Relaxed crystal structures

NSe2Cl3 (P21/c), relaxed in r2SCAN+D4:
{"group": "P2_1/c", "cell": {"a": 9, "b": 8.816, "c": 7.687, "beta": 93.1}, "sites": [["N", "4e", 0.2201, 0.0008, 0.3056], ["Se", "4e", 0.2809, 0.5296, 0.5987], ["Se", "4e", 0.3203, 0.1153, 0.4542], ["Cl", "4e", 0.1026, 0.6858, 0.5122], ["Cl", "4e", 0.1609, 0.0899, 0.6645], ["Cl", "4e", 0.5119, 0.1596, 0.2076]]}

CNCl (Pmmn), relaxed in r2SCAN:
{"group": "Pmmn", "origin": 1, "cell": {"a": 5.483, "b": 4.026, "c": 5.708}, "sites": [["Cl", "2a", 0, 0, 0.1524], ["C", "2a", 0, 0, 0.4349], ["N", "2a", 0, 0, 0.6379]]}

CNCl (C2/c), relaxed in r2SCAN+D4:
{"group": "C2/c", "cell": {"a": 12.883, "b": 7.378, "c": 7.059, "beta": 111.3}, "sites": [["Cl", "4e", 0, 0.7114, 0.25], ["C", "4e", 0, 0.4789, 0.25], ["N", "4e", 0, 0.1204, 0.25], ["Cl", "8f", 0.2008, 0.1037, 0.2494], ["C", "8f", 0.0863, 0.219, 0.2509], ["N", "8f", 0.0923, 0.3988, 0.2513]]}

CNCl3 (Pnma), relaxed in r2SCAN+D4:
{"group": "Pnma", "cell": {"a": 7.501, "b": 6.347, "c": 10.216}, "sites": [["N", "4c", 0.678, 0.25, 0.3716], ["C", "4c", 0.696, 0.25, 0.4949], ["Cl", "4c", 0.8669, 0.25, 0.2791], ["Cl", "4c", 0.8895, 0.25, 0.5836], ["Cl", "4c", 0.5055, 0.25, 0.5871]]}

(CNCl)(CCl4) (P21/m), relaxed in r2SCAN+D4:
{"group": "P2_1/m", "cell": {"a": 5.753, "b": 6.795, "c": 10.09, "beta": 89.26}, "sites": [["C", "2e", 0.3082, 0.25, 0.1324], ["Cl", "2e", 0.61, 0.25, 0.0989], ["Cl", "2e", 0.1545, 0.25, 0.9815], ["Cl", "4f", 0.2324, 0.0377, 0.2262], ["N", "2e", 0.1179, 0.75, 0.4583], ["C", "2e", 0.9168, 0.75, 0.4529], ["Cl", "2e", 0.6374, 0.75, 0.4446]]}

(C2NCl3)2(Cl2) (C2/m), relaxed in r2SCAN+D4:
{"group": "C2/m", "cell": {"a": 8.344, "b": 6.649, "c": 13.36, "beta": 107.67}, "sites": [["Cl", "4i", 0.1183, 0, 0.0492], ["N", "4i", 0.452, 0, 0.1768], ["C", "4i", 0.5904, 0, 0.2285], ["C", "4i", 0.7642, 0, 0.2949], ["Cl", "4i", 0.8984, 0, 0.2158], ["Cl", "8j", 0.7972, 0.2191, 0.3759]]}

(CNCl)4(CCl4) (I-4), relaxed in r2SCAN+D4:
{"group": "I-4", "cell": {"a": 11.864, "c": 5.644}, "sites": [["C", "2a", 0, 0, 0], ["Cl", "8g", 0.9366, 0.1038, 0.8182], ["N", "8g", 0.1359, 0.354, 0.3959], ["C", "8g", 0.1357, 0.3546, 0.1907], ["Cl", "8g", 0.1353, 0.3545, 0.905]]}

(CNCl)2(C2Cl4) (C2/m), relaxed in r2SCAN+D4:
{"group": "C2/m", "cell": {"a": 16.373, "b": 6.67, "c": 5.647, "beta": 77.5}, "sites": [["C", "4i", 0.0262, 0, 0.0765], ["Cl", "8j", 0.0621, 0.2166, 0.179], ["N", "4i", 0.2374, 0.5, 0.1541], ["C", "4i", 0.2364, 0.5, 0.9497], ["Cl", "4i", 0.2345, 0.5, 0.6655]]}

(C2NCl3)2(Cl2) (C2/m), relaxed in r2SCAN+D4:
{"group": "C2/m", "cell": {"a": 17.921, "b": 6.593, "c": 5.745, "beta": 82.54}, "sites": [["C", "4i", 0.0445, 0, -0.0167], ["Cl", "8j", 0.0774, 0.2191, 0.1172], ["Cl", "4i", 0.079, 0, 0.6816], ["N", "4i", 0.2341, 0.5, 0.1509], ["C", "4i", 0.234, 0.5, 0.9492], ["Cl", "4i", 0.2329, 0.5, 0.6691]]}

(CNCl)3(CCl4) (Pm), relaxed in r2SCAN+D4:
{"group": "Pm", "cell": {"a": 5.687, "b": 6.541, "c": 9.251, "beta": 108.27}, "sites": [["C", "1a", 0, 0, 0], ["Cl", "1a", 0.2911, 0, -0.0333], ["Cl", "1a", 0.762, 0, 0.823], ["Cl", "2c", 0.9753, 0.2205, 0.1055], ["N", "1b", 1.0063, 0.5, 0.3892], ["C", "1b", 0.8021, 0.5, 0.3882], ["Cl", "1b", 0.5178, 0.5, 0.3856], ["N", "1a", 0.7657, 0, 0.4651], ["C", "1a", 0.9738, 0, 0.4751], ["Cl", "1a", 0.2631, 0, 0.4868], ["N", "1b", 0.9397, 0.5, 0.7612], ["C", "1b", 0.1462, 0.5, 0.767], ["Cl", "1b", 0.4335, 0.5, 0.7739]]}

(CNCl)3(CCl4) (R3m), relaxed in r2SCAN+D4:
{"group": "R3m", "cell": {"a": 10.822, "c": 9.046}, "sites": [["Cl", "9b", 0.8408, 0.1592, 0], ["C", "9b", 0.9318, 0.0682, 0.0019], ["N", "9b", 0.0731, 0.9269, 0.0019], ["Cl", "9b", 0.9105, 0.0895, 0.3818], ["C", "3a", 0, 0, 0.4432], ["Cl", "3a", 0, 0, 0.6423]]}

(CNCl)3(CCl4) (P3), relaxed in r2SCAN+D4:
{"group": "P3", "cell": {"a": 7.394, "c": 8.371}, "sites": [["Cl", "3d", 0.4062, 0.0044, 0], ["C", "3d", 0.1742, 0.0018, 0.0012], ["N", "3d", 0.8139, -0.002, 0.0012], ["Cl", "1b", "1/3", "2/3", 0.3352], ["C", "1b", "1/3", "2/3", 0.5462], ["Cl", "3d", 0.575, 0.8733, 0.617]]}
